Relaxed point defects in MoW3C4 (P-6m2)

Each is one defect in a periodic cell, named by the atoms that it adds and removes. Nearby atoms may have rearranged, and its site needn't be the most stable one. Unless it was free, the lattice is the bulk crystal's, which may come from another functional.

Cu in place of one W atom (C48CuMo12W35), relaxed in r2SCAN:
96
Lattice="-8.7363 -5.0439 0 8.7363 -5.0439 0 0 0 11.3235" pbc="T T T"
Mo -1.453 -7.562 0.002
Mo 1.453 -7.562 0.002
Mo -5.822 -5.048 0.002
Mo -2.912 -5.044 -0.001
Mo 0 -5.044 -0.001
Mo 2.912 -5.044 -0.001
Mo 5.822 -5.048 0.002
Mo -4.368 -2.522 -0.001
Mo -1.461 -2.522 0.002
Mo 1.461 -2.522 0.002
Mo 4.368 -2.522 -0.001
Mo 0 0 0.06
C 0 -8.31 1.367
C -4.365 -5.881 1.42
C -1.461 -5.883 1.42
C 1.461 -5.883 1.42
C 4.365 -5.881 1.42
C -5.829 -3.366 1.425
C -2.911 -3.367 1.42
C 0 -3.357 1.425
C 2.911 -3.367 1.42
C 5.829 -3.366 1.425
C -1.539 -0.889 1.367
C 1.539 -0.889 1.367
W -1.433 -7.57 2.825
W 1.433 -7.57 2.825
W -5.84 -5.062 2.825
W 5.84 -5.062 2.825
W -2.912 -5.044 2.826
W 0 -5.04 2.825
W 2.912 -5.044 2.826
W -4.371 -2.524 2.825
W -1.464 -2.5 2.825
W 1.464 -2.5 2.825
W 4.371 -2.524 2.825
Cu 0 0 2.846
C -4.366 -5.881 4.241
C -1.46 -5.884 4.241
C 1.46 -5.884 4.241
C 4.366 -5.881 4.241
C -5.83 -3.366 4.234
C -2.91 -3.366 4.241
C 0 -3.355 4.234
C 2.91 -3.366 4.241
C 5.83 -3.366 4.234
C 0 -8.323 4.285
C -1.528 -0.882 4.285
C 1.528 -0.882 4.285
W 0 0 5.614
W -1.454 -7.566 5.659
W 1.454 -7.566 5.659
W -5.825 -5.046 5.659
W -2.912 -5.044 5.661
W 0 -5.043 5.661
W 2.912 -5.044 5.661
W 5.825 -5.046 5.659
W -4.369 -2.522 5.661
W -1.458 -2.52 5.659
W 1.458 -2.52 5.659
W 4.369 -2.522 5.661
C 0 -8.42 7.066
C -4.371 -5.885 7.079
C -1.454 -5.886 7.079
C 1.454 -5.886 7.079
C 4.371 -5.885 7.079
C -5.825 -3.363 7.089
C -2.911 -3.36 7.079
C 0 -3.362 7.089
C 2.911 -3.36 7.079
C 5.825 -3.363 7.089
C -1.444 -0.834 7.066
C 1.444 -0.834 7.066
W -1.456 -7.573 8.498
W 1.456 -7.573 8.498
W -5.83 -5.04 8.498
W -2.912 -5.044 8.497
W 0 -5.046 8.497
W 2.912 -5.044 8.497
W 5.83 -5.04 8.498
W -4.367 -2.521 8.497
W -1.45 -2.519 8.498
W 1.45 -2.519 8.498
W 4.367 -2.521 8.497
W 0 0 8.499
C 0 -8.419 9.924
C -4.37 -5.885 9.908
C -1.455 -5.886 9.908
C 1.455 -5.886 9.908
C 4.37 -5.885 9.908
C -5.824 -3.362 9.897
C -2.911 -3.361 9.908
C 0 -3.363 9.897
C 2.911 -3.361 9.908
C 5.824 -3.362 9.897
C -1.445 -0.834 9.924
C 1.445 -0.834 9.924

Cu in place of one Mo atom (C48CuMo11W36), relaxed in r2SCAN:
96
Lattice="-8.7363 -5.0439 0 8.7363 -5.0439 0 0 0 11.3235" pbc="T T T"
Mo -1.437 -7.573 0
Mo 1.437 -7.573 0
Mo -5.84 -5.057 0
Mo 5.84 -5.057 0
Mo -2.912 -5.044 0
Mo 0 -5.045 0
Mo 2.912 -5.044 0
Mo -4.367 -2.521 0
Mo -1.459 -2.502 0
Mo 1.459 -2.502 0
Mo 4.367 -2.521 0
Cu 0 0 0
C -4.367 -5.88 1.411
C -1.461 -5.886 1.411
C 1.461 -5.886 1.411
C 4.367 -5.88 1.411
C -5.825 -3.363 1.407
C -2.909 -3.366 1.411
C 0 -3.362 1.407
C 2.909 -3.366 1.411
C 5.825 -3.363 1.407
C 0 -8.323 1.458
C -1.529 -0.882 1.458
C 1.529 -0.882 1.458
W -1.454 -7.564 2.824
W 1.454 -7.564 2.824
W -5.824 -5.046 2.824
W -2.912 -5.044 2.826
W 0 -5.045 2.825
W 2.912 -5.044 2.826
W 5.824 -5.046 2.824
W -4.368 -2.522 2.825
W -1.458 -2.521 2.824
W 1.458 -2.521 2.824
W 4.368 -2.522 2.825
W 0 0 2.771
C 0 -8.419 4.233
C -4.37 -5.885 4.246
C -1.455 -5.886 4.246
C 1.455 -5.886 4.246
C 4.37 -5.885 4.246
C -2.911 -3.361 4.246
C 2.911 -3.361 4.246
C -1.445 -0.834 4.233
C 1.445 -0.834 4.233
C -5.824 -3.363 4.256
C 0 -3.363 4.256
C 5.824 -3.363 4.256
W -1.456 -7.573 5.662
W 1.456 -7.573 5.662
W -5.83 -5.04 5.662
W -2.912 -5.044 5.662
W 0 -5.046 5.662
W 2.912 -5.044 5.662
W 5.83 -5.04 5.662
W -4.366 -2.521 5.662
W -1.45 -2.519 5.662
W 1.45 -2.519 5.662
W 4.366 -2.521 5.662
W 0 0 5.662
C 0 -8.419 7.091
C -4.37 -5.885 7.077
C -1.455 -5.886 7.077
C 1.455 -5.886 7.077
C 4.37 -5.885 7.077
C -5.824 -3.363 7.068
C -2.911 -3.361 7.077
C 0 -3.363 7.068
C 2.911 -3.361 7.077
C 5.824 -3.363 7.068
C -1.445 -0.834 7.091
C 1.445 -0.834 7.091
W -1.454 -7.564 8.5
W 1.454 -7.564 8.5
W -5.824 -5.046 8.5
W -2.912 -5.044 8.498
W 0 -5.045 8.498
W 2.912 -5.044 8.498
W 5.824 -5.046 8.5
W -4.368 -2.522 8.498
W -1.458 -2.521 8.5
W 1.458 -2.521 8.5
W 4.368 -2.522 8.498
W 0 0 8.552
C 0 -8.323 9.866
C -4.367 -5.88 9.912
C -1.461 -5.886 9.912
C 1.461 -5.886 9.912
C 4.367 -5.88 9.912
C -5.825 -3.363 9.917
C -2.909 -3.366 9.912
C 0 -3.362 9.917
C 2.909 -3.366 9.912
C 5.825 -3.363 9.917
C -1.529 -0.882 9.866
C 1.529 -0.882 9.866

Cu in place of one C atom (C47CuMo12W36), relaxed in r2SCAN:
96
Lattice="-8.7363 -5.0439 0 8.7363 -5.0439 0 0 0 11.3235" pbc="T T T"
Mo 0 -5.06 0.003
Mo -5.838 -5.036 0.003
Mo -2.926 -5.032 -0.001
Mo 2.926 -5.032 -0.001
Mo 5.838 -5.036 0.003
Mo -4.351 -2.516 -0.001
Mo -1.459 -2.54 -0.001
Mo 1.459 -2.54 -0.001
Mo 4.351 -2.516 -0.001
C -2.916 -8.384 1.417
Cu 0 -8.406 1.376
C 2.916 -8.384 1.417
C -4.383 -5.876 1.415
C -1.477 -5.892 1.417
C 1.477 -5.892 1.417
C 4.383 -5.876 1.415
C -2.912 -3.363 1.415
C 0 -3.38 1.415
C 2.912 -3.363 1.415
C -1.439 -0.855 1.417
C 1.439 -0.855 1.417
W 0 -5.056 2.825
W -5.835 -5.038 2.825
W -2.924 -5.035 2.828
W 2.924 -5.035 2.828
W 5.835 -5.038 2.825
W -4.354 -2.516 2.828
W -1.458 -2.537 2.828
W 1.458 -2.537 2.828
W 4.354 -2.516 2.828
W -1.526 -7.525 2.909
W 1.526 -7.525 2.909
W 0 -0.081 2.909
C -4.379 -5.878 4.25
C 4.379 -5.878 4.25
C -2.912 -3.363 4.248
C 0 -3.376 4.25
C 2.912 -3.363 4.248
C 0 -8.406 4.255
C -1.47 -5.868 4.266
C 1.47 -5.868 4.266
C -5.803 -3.359 4.266
C 5.803 -3.359 4.266
C -1.464 -0.861 4.266
C 1.464 -0.861 4.266
W -1.456 -7.566 5.676
W 1.456 -7.566 5.676
W -5.825 -5.044 5.669
W -2.919 -5.039 5.665
W 0 -5.044 5.669
W 2.919 -5.039 5.665
W 5.825 -5.044 5.669
W -4.36 -2.518 5.665
W -1.457 -2.531 5.665
W 1.457 -2.531 5.665
W 4.36 -2.518 5.665
W 0 0 5.676
C -2.917 -8.402 7.08
C 0 -8.406 7.08
C 2.917 -8.402 7.08
C -4.373 -5.882 7.078
C -1.463 -5.883 7.08
C 1.463 -5.883 7.08
C 4.373 -5.882 7.078
C -2.912 -3.363 7.079
C 0 -3.369 7.078
C 2.912 -3.363 7.079
C -1.454 -0.847 7.08
C 1.454 -0.847 7.08
W -1.456 -7.566 8.485
W 1.456 -7.566 8.485
W -5.824 -5.044 8.491
W -2.92 -5.038 8.495
W 0 -5.044 8.491
W 2.92 -5.038 8.495
W 5.824 -5.044 8.491
W -4.359 -2.518 8.495
W -1.457 -2.532 8.495
W 1.457 -2.532 8.495
W 4.359 -2.518 8.495
W 0 0.001 8.485
C 0 -8.406 9.914
C -4.381 -5.877 9.906
C -1.472 -5.865 9.885
C 1.472 -5.865 9.885
C 4.381 -5.877 9.906
C -5.799 -3.358 9.885
C -2.912 -3.363 9.907
C 0 -3.377 9.906
C 2.912 -3.363 9.907
C 5.799 -3.358 9.885
C -1.465 -0.864 9.885
C 1.465 -0.864 9.885
Mo -1.544 -7.515 11.238
Mo 1.544 -7.515 11.238
Mo 0 -0.102 11.238
